Relaxed structures from a DFT study of gaseous RuCl3(NH2); name: amidotrichlororuthenium

They can include metastable forms and fragments. An ion may have rearranged or come apart. Learned potentials proposed many of the starting structures.

The neutral form of RuCl3(NH2) (3 Cl, 2 H, 1 N and 1 Ru atoms, singlet), relaxed in ωB97X-D3(BJ):
7
pbc="F F F"
Ru -0.426 0.265 -0.457
Cl -1.592 -1.12 -1.682
Cl -0.521 2.444 -0.609
Cl -1.542 0.019 1.458
N 1.07 -0.402 0.271
H 1.948 -0.514 -0.221
H 1.062 -0.692 1.242

The cation of RuCl3(NH2) (3 Cl, 2 H, 1 N and 1 Ru atoms, charge +1, doublet), relaxed in ωB97X-D3(BJ):
7
pbc="F F F"
Ru -0.513 0.268 -0.373
Cl -1.419 -1.103 -1.729
Cl -0.401 2.379 -0.64
Cl -1.604 0.011 1.464
N 1.008 -0.386 0.289
H 1.86 -0.463 -0.265
H 1.069 -0.706 1.254

The anion of RuCl3(NH2) (3 Cl, 2 H, 1 N and 1 Ru atoms, charge -1, quartet), relaxed in ωB97X-D3(BJ):
7
pbc="F F F"
Ru -0.567 -0.059 -0.373
Cl -2.591 -0.066 -1.513
Cl 0.459 1.269 -1.949
Cl -1.398 -1.315 1.368
N 1.107 -0.056 0.589
H 1.835 0.592 0.331
H 1.154 -0.365 1.547
